Relaxed surfaces of Ti4MoCo (Cmmm)

Miller indices refer to the conventional cell with roughly a = 4.3 Å, b = 9.6 Å, c = 4.3 Å. A slab's termination, or an adsorbate's site, needn't be the most stable one. Unless it was free, the lattice is the bulk crystal's, which may come from another functional.

A (131) slab (5 Co, 5 Mo and 20 Ti atoms), relaxed in PBEsol:
30
Lattice="6.1079 0 0 1.5172 6.5895 0 0 0 23.6449" pbc="T T F"
Ti 2.96 6.473 7.358
Ti 6.178 6.477 7.362
Ti 3.043 2.435 7.555
Ti 6.117 2.446 7.556
Mo 4.568 4.615 7.631
Co 1.522 4.574 7.749
Mo 1.532 2.294 9.542
Co 4.581 2.33 9.54
Ti 3.067 0.198 9.634
Ti 3.044 4.494 9.62
Ti 6.106 4.489 9.623
Ti 6.097 0.227 9.678
Ti 3.062 2.327 11.708
Ti 6.121 2.326 11.711
Co 1.537 0.22 11.822
Mo 4.591 0.22 11.822
Ti 1.529 4.703 11.937
Ti 4.578 4.704 11.934
Ti 3.084 0.214 13.967
Ti 6.115 0.243 14.011
Ti 1.547 2.536 14.025
Ti 4.592 2.541 14.022
Mo 3.059 4.736 14.103
Co 6.117 4.7 14.105
Co 3.069 2.457 15.896
Mo 6.131 2.415 16.014
Ti 1.548 4.595 16.09
Ti 4.582 4.584 16.089
Ti 1.631 0.557 16.287
Ti 4.521 0.554 16.283

A (010) slab (3 Co, 3 Mo and 12 Ti atoms), relaxed in PBEsol:
18
Lattice="4.3143 0 0 0 4.3236 0 0 0 27.1117" pbc="T T F"
Ti 0 0 7.429
Ti 2.157 2.162 7.423
Mo 0 2.162 8.747
Co 2.157 0 8.755
Ti 0 0 10.321
Ti 2.157 2.162 10.308
Ti 2.157 0 12.086
Ti 0 2.162 12.078
Mo 0 0 13.556
Co 2.157 2.162 13.556
Ti 2.157 0 15.026
Ti 0 2.162 15.034
Ti 0 0 16.791
Ti 2.157 2.162 16.804
Co 2.157 0 18.356
Mo 0 2.162 18.364
Ti 0 0 19.683
Ti 2.157 2.162 19.689

A (001) slab (4 Co, 4 Mo and 16 Ti atoms), relaxed in PBEsol with the first 12 atoms held:
24
Lattice="4.3236 0 0 2.1618 4.7368 0 0 0 29.8001" pbc="T T F"
Mo 0 0 11.664
Ti 2.162 1.469 11.664
Ti 4.324 3.268 11.664
Co 2.162 0 13.821
Ti 4.324 1.461 13.821
Ti 2.162 3.276 13.821
Mo 0 0 15.979
Ti 2.162 1.469 15.979
Ti 4.324 3.268 15.979
Co 2.162 0 18.136
Ti 4.324 1.461 18.136
Ti 2.162 3.276 18.136
Mo 0 0 7.43
Ti 2.162 1.437 7.435
Ti 4.324 3.299 7.435
Co 2.162 0 9.48
Ti 4.324 1.476 9.499
Ti 2.162 3.261 9.499
Mo 0 0 20.295
Ti 2.162 1.5 20.315
Ti 4.324 3.237 20.315
Co 2.162 0 22.24
Ti 4.324 1.378 22.394
Ti 2.162 3.359 22.394

A (121) slab (8 Co, 8 Mo and 32 Ti atoms), relaxed in PBEsol:
48
Lattice="6.1079 0 0 -0.0131 11.2718 0 0 0 24.6668" pbc="T T F"
Ti 1.492 0.44 7.503
Ti 4.631 0.528 7.57
Mo 3.057 9.954 7.98
Co 6.083 9.98 8.135
Ti 1.531 7.724 8.368
Ti 4.582 7.726 8.355
Ti 3.103 4.977 8.579
Ti 6.06 4.999 8.605
Mo 1.527 3.121 9.115
Co 4.597 3.233 9.337
Ti -0.002 1.133 9.748
Ti 3.056 1.1 9.73
Ti 1.522 10.124 10
Ti 4.567 10.125 10.015
Mo 0.002 7.924 10.277
Co 3.048 7.944 10.258
Ti 1.544 5.811 10.712
Ti 4.566 5.855 10.742
Ti 3.071 3.564 11.195
Ti 6.101 3.583 11.221
Co 1.532 1.538 11.79
Mo 4.591 1.558 11.864
Ti 0.009 10.734 12.265
Ti 3.042 10.743 12.268
Ti 1.522 8.344 12.402
Ti 4.596 8.335 12.399
Mo 3.06 6.248 12.803
Co 0.011 6.268 12.876
Ti 1.55 4.223 13.446
Ti 4.58 4.242 13.471
Ti 3.085 1.951 13.925
Ti 0 1.995 13.954
Co 4.59 11.134 14.409
Mo 1.528 11.153 14.389
Ti 0.008 8.954 14.666
Ti 3.071 8.953 14.652
Ti 1.545 6.673 14.918
Ti 4.595 6.706 14.937
Co 3.055 4.573 15.33
Mo 0.017 4.685 15.552
Ti 1.591 2.807 16.061
Ti 4.548 2.829 16.088
Ti 0.012 0.082 16.299
Ti 3.069 0.08 16.312
Co 1.555 9.098 16.532
Mo 4.581 9.124 16.687
Ti 3.02 7.278 17.097
Ti 0.051 7.366 17.164

A (151) slab (7 Co, 7 Mo and 28 Ti atoms), relaxed in PBEsol:
42
Lattice="6.1079 0 0 -1.5433 8.9849 0 0 0 25.2468" pbc="T T F"
Ti -0.01 1.836 7.525
Ti 3.054 1.814 7.517
Mo 4.575 3.811 8.017
Co 1.527 3.757 8.129
Ti 0.091 5.691 8.175
Ti 2.959 5.709 8.177
Ti 4.549 8.083 8.939
Ti 1.552 8.097 8.952
Mo 1.528 1.161 9.354
Co 4.581 1.215 9.394
Ti 0.008 3.282 9.983
Ti 3.044 3.285 9.966
Ti 1.525 5.525 10.534
Ti 4.585 5.508 10.479
Co -0.007 7.575 10.909
Mo 3.054 7.589 10.915
Ti 0.01 0.675 11.466
Ti 3.055 0.68 11.48
Ti 4.581 2.915 12.244
Ti 1.525 2.914 12.253
Mo 0 4.994 12.623
Co 3.054 4.994 12.623
Ti 1.527 7.074 13.003
Ti 4.583 7.075 12.994
Ti 1.533 0.329 13.781
Ti 4.596 0.324 13.767
Co 0.007 2.413 14.338
Mo 3.054 2.399 14.332
Ti 4.582 4.464 14.713
Ti 1.523 4.481 14.768
Ti -0.008 6.706 15.264
Ti 3.064 6.703 15.281
Co 1.527 8.774 15.853
Mo 4.58 8.828 15.893
Ti 1.559 1.906 16.308
Ti 4.556 1.891 16.295
Ti -0.091 4.297 17.071
Ti 3.149 4.28 17.069
Co 4.581 6.232 17.118
Mo 1.533 6.177 17.23
Ti 0.01 8.152 17.722
Ti 3.054 8.175 17.73

A (171) slab (9 Co, 9 Mo and 36 Ti atoms), relaxed in PBEsol:
54
Lattice="6.1079 0 0 1.5041 11.6913 0 0 0 26.0474" pbc="T T F"
Ti 3.054 1.422 7.528
Ti 6.107 1.423 7.535
Mo 4.584 3.261 8.308
Co 1.524 3.184 8.4
Ti 2.96 5.111 8.71
Ti 6.198 5.114 8.704
Ti 1.503 10.215 8.672
Ti 4.568 10.224 8.678
Mo 1.529 0.458 9.298
Co 4.583 0.494 9.313
Ti 1.545 7.4 9.791
Ti 4.558 7.391 9.776
Ti 3.047 2.486 10.183
Ti 6.118 2.479 10.196
Co 3.042 9.412 10.492
Mo 6.094 9.403 10.475
Ti 1.528 4.639 11.021
Ti 4.582 4.632 10.966
Ti 1.512 11.401 11.333
Ti 4.561 11.409 11.345
Mo 3.051 6.639 11.659
Co 6.101 6.631 11.659
Ti 1.526 1.822 12.394
Ti 4.585 1.823 12.383
Ti 1.521 8.638 12.493
Ti 4.569 8.635 12.478
Co 3.054 3.838 13.024
Mo 6.108 3.838 13.024
Ti 3.043 10.733 13.569
Ti 6.091 10.729 13.554
Ti 1.523 5.853 13.664
Ti 4.582 5.854 13.654
Mo 3.057 1.037 14.388
Co 6.115 1.046 14.389
Ti 3.051 7.959 14.703
Ti 6.1 7.967 14.715
Ti 4.58 3.037 15.026
Ti 1.526 3.044 15.082
Mo 1.518 9.965 15.572
Co 4.57 9.956 15.556
Ti 3.061 5.191 15.865
Ti 6.098 5.197 15.851
Ti 1.55 0.285 16.271
Ti 4.563 0.276 16.257
Co 1.525 7.183 16.734
Mo 4.579 7.219 16.75
Ti 3.148 2.566 17.337
Ti 6.017 2.563 17.343
Ti 3.044 9.144 17.37
Ti 6.109 9.153 17.376
Co 4.584 4.493 17.647
Mo 1.524 4.415 17.739
Ti 3.054 6.254 18.52
Ti 6.109 6.253 18.512

A (111) slab (5 Co, 5 Mo and 20 Ti atoms), relaxed in PBEsol with the first 10 atoms held:
30
Lattice="5.2067 0 0 1.7951 5.8382 0 0 0 28.2307" pbc="T T F"
Ti 5.646 1.452 12.161
Ti 6.536 4.374 12.158
Mo 3.412 0.538 13.163
Co 4.309 3.457 13.163
Ti 2.082 2.541 14.168
Ti 2.973 5.462 14.166
Ti 4.741 1.724 15.065
Ti 5.646 4.641 15.067
Co 2.514 0.807 16.07
Mo 3.412 3.727 16.07
Mo 2.103 5.775 7.594
Co 0.936 2.924 7.7
Ti 4.012 1.939 8.222
Ti 4.867 4.906 8.267
Ti 1.381 1.189 9.318
Ti 2.257 4.089 9.31
Co 4.31 0.27 10.183
Mo 5.117 3.216 10.223
Ti 2.964 2.276 11.279
Ti 3.877 5.184 11.314
Ti 1.167 2.804 17.058
Ti 2.082 5.742 17.062
Ti 3.874 1.979 17.981
Ti 4.771 4.907 17.967
Mo 1.622 1.08 19.028
Co 2.529 3.992 19.016
Ti 4.49 0.152 19.914
Ti 5.433 3.144 19.935
Ti 2.891 2.352 20.706
Ti 3.742 5.156 20.703

A (021) slab (10 Co, 10 Mo and 40 Ti atoms), relaxed in PBEsol:
60
Lattice="6.7619 0 0 -2.7645 8.1933 0 0 0 30.648" pbc="T T F"
Mo 0.251 0.032 7.824
Ti 3.185 3.371 8.122
Ti 1.727 7.429 8.074
Ti 0.065 2.5 8.38
Ti -1.193 6.223 8.371
Co 4.729 1.577 9.107
Co 3.338 5.713 9.118
Ti 2.268 0.78 9.356
Ti 0.936 4.872 9.526
Ti 5.098 3.997 9.98
Ti 3.679 8.096 10.089
Mo 2.611 3.151 10.444
Mo 1.199 7.26 10.455
Ti 0.207 2.402 11.171
Ti -1.15 6.411 11.18
Ti 4.321 1.47 11.544
Ti 2.97 5.55 11.565
Co 1.923 0.653 12.078
Co 0.553 4.745 12.089
Ti 4.883 3.921 12.761
Ti 3.519 8.035 12.77
Ti 2.274 3.027 13.103
Ti 0.885 7.16 13.094
Mo -0.119 2.243 13.739
Mo -1.506 6.333 13.732
Ti 4.227 1.427 14.329
Ti 2.843 5.518 14.32
Ti 1.6 0.539 14.723
Ti 0.217 4.637 14.72
Co 4.569 3.823 15.324
Co 3.187 7.92 15.324
Ti 2.159 3.01 15.928
Ti 0.776 7.107 15.925
Ti -0.467 2.128 16.328
Ti -1.852 6.219 16.319
Mo 3.882 1.314 16.916
Mo 2.495 5.403 16.909
Ti 0.101 4.619 17.545
Ti 1.491 0.486 17.554
Ti 4.255 3.725 17.887
Ti 2.854 7.804 17.878
Co 1.823 2.901 18.559
Co 0.453 6.993 18.57
Ti -0.594 2.096 19.083
Ti -1.946 6.176 19.103
Ti 3.526 1.235 19.468
Ti 2.169 5.244 19.477
Mo 1.177 0.386 20.193
Mo -0.235 4.495 20.204
Ti 2.694 7.744 20.559
Ti 4.04 3.649 20.668
Ti 1.44 2.774 21.122
Ti 0.108 6.866 21.292
Co 5.8 1.934 21.53
Co 4.409 6.069 21.541
Ti 3.569 1.423 22.277
Ti 2.31 5.146 22.268
Ti -0.809 4.275 22.526
Ti 0.649 0.217 22.574
Mo 2.125 7.614 22.824

A (132) slab (14 Co, 14 Mo and 56 Ti atoms), relaxed in PBEsol:
84
Lattice="8.031 0 0 -2.0962 13.3604 0 0 0 26.3431" pbc="T T F"
Ti 4.461 3.605 7.458
Ti 1.444 3.975 7.594
Mo 6.943 4.112 7.661
Ti 2.735 1.465 8.186
Ti 1.744 7.97 8.151
Ti 7.722 1.674 8.313
Co 5.158 1.685 8.515
Ti -1.253 8.493 8.489
Co 4.131 8.245 8.611
Mo 2.468 5.802 9.012
Ti -1.22 12.265 8.995
Ti -0.099 5.807 9.116
Ti 5.082 5.93 9.058
Ti 3.89 12.685 9.096
Mo 1.196 12.626 9.184
Ti 4.996 10.114 9.849
Co 0.692 3.445 9.852
Ti 3.299 3.546 9.9
Ti 6.099 3.486 9.911
Ti 2.153 10.202 9.938
Co -0.443 10.169 9.977
Mo 7.006 1.055 10.632
Ti 1.578 1.125 10.688
Ti 4.33 1.061 10.701
Ti 3.301 7.726 10.653
Ti 0.574 7.844 10.695
Mo 5.98 7.792 10.681
Co 3.128 12.079 11.44
Ti 1.619 5.331 11.514
Co 4.229 5.428 11.492
Ti 0.493 12.041 11.489
Ti 5.729 12.14 11.54
Ti 6.84 5.5 11.659
Ti -0.152 2.962 12.308
Mo 2.456 3.034 12.345
Ti -1.25 9.669 12.299
Mo 1.402 9.721 12.317
Ti 5.057 3.118 12.439
Ti 3.989 9.797 12.407
Ti 6.136 0.607 13.081
Ti 5.067 7.307 13.094
Co 0.698 0.688 13.172
Co -0.35 7.368 13.172
Ti 2.263 7.429 13.249
Ti 3.29 0.768 13.262
Ti 3.341 4.938 13.936
Ti 2.273 11.618 13.904
Mo 5.928 5.015 14.026
Ti 0.549 5.067 14.044
Mo 4.874 11.702 13.998
Ti -0.549 11.774 14.035
Ti 0.49 9.236 14.685
Ti 1.601 2.596 14.803
Ti 5.711 9.405 14.829
Co 4.202 2.657 14.903
Ti 6.837 2.695 14.854
Co 3.102 9.308 14.851
Ti 5.096 0.314 15.642
Ti 6.756 6.892 15.648
Mo 2.42 0.321 15.711
Ti 7.848 0.25 15.655
Mo 1.35 6.944 15.662
Ti 4.029 7.01 15.69
Ti 5.177 4.534 16.405
Co -0.257 4.567 16.367
Ti 4.031 11.19 16.443
Ti 1.232 11.25 16.433
Ti 2.334 4.622 16.494
Co -1.393 11.291 16.491
Ti 3.441 2.051 17.247
Mo 6.134 2.11 17.159
Ti -0.602 8.929 17.227
Ti 0.519 2.471 17.348
Ti 2.248 8.806 17.286
Mo 4.862 8.934 17.331
Co 3.2 6.491 17.732
Co 2.172 13.051 17.828
Ti 0.552 6.243 17.854
Ti -0.391 13.062 18.03
Ti 5.586 6.766 18.192
Ti 4.595 13.271 18.157
Mo 0.387 10.624 18.682
Ti 5.886 10.761 18.749
Ti 2.869 11.131 18.885

A (331) slab (9 Co, 9 Mo and 36 Ti atoms), relaxed in PBEsol:
54
Lattice="5.2067 0 0 1.7951 13.5274 0 0 0 24.8292" pbc="T T F"
Ti 2.072 8.656 7.365
Ti 1 1.739 7.491
Mo 5.422 4.133 7.595
Ti 3.969 6.141 7.551
Ti 5.008 13.19 7.598
Co 6.239 10.842 7.785
Mo 5.195 8.173 8.58
Ti 2.316 12.73 8.643
Ti 2.933 3.595 8.654
Ti 1.353 6.022 8.72
Ti 3.914 10.438 8.678
Co 4.333 1.464 8.787
Ti 2.002 1.107 9.935
Ti 5.653 3.391 9.916
Co 4.303 5.575 9.878
Ti 2.984 7.85 9.856
Ti 1.379 10.094 9.862
Mo 5.19 12.413 9.886
Ti 5.642 7.49 11.126
Co 4.306 9.735 11.094
Ti 4.731 0.729 11.155
Mo 3.37 2.997 11.165
Ti 2.985 11.983 11.215
Ti 2.077 5.225 11.267
Ti 5.676 11.629 12.348
Co 2.514 0.348 12.415
Ti 4.736 4.899 12.41
Mo 3.412 7.112 12.415
Ti 2.087 9.325 12.419
Ti 1.147 2.596 12.481
Ti 3.838 2.242 13.614
Ti 4.746 9 13.562
Co 2.518 4.49 13.735
Ti 1.181 6.734 13.703
Mo 3.453 11.227 13.665
Ti 2.093 13.496 13.674
Mo 1.633 1.811 14.944
Ti 6.377 10.833 14.913
Ti 4.821 13.118 14.895
Ti 5.444 4.13 14.968
Ti 3.839 6.374 14.973
Co 2.52 8.65 14.952
Co 2.491 12.76 16.042
Ti 5.471 8.202 16.109
Ti 4.507 1.494 16.186
Ti 2.909 3.786 16.152
Mo 1.628 6.051 16.249
Ti 3.891 10.629 16.175
Co 0.585 3.383 17.045
Ti 1.815 1.034 17.232
Mo 1.401 10.092 17.235
Ti 2.854 8.083 17.278
Ti 5.823 12.485 17.338
Ti 4.751 5.569 17.464
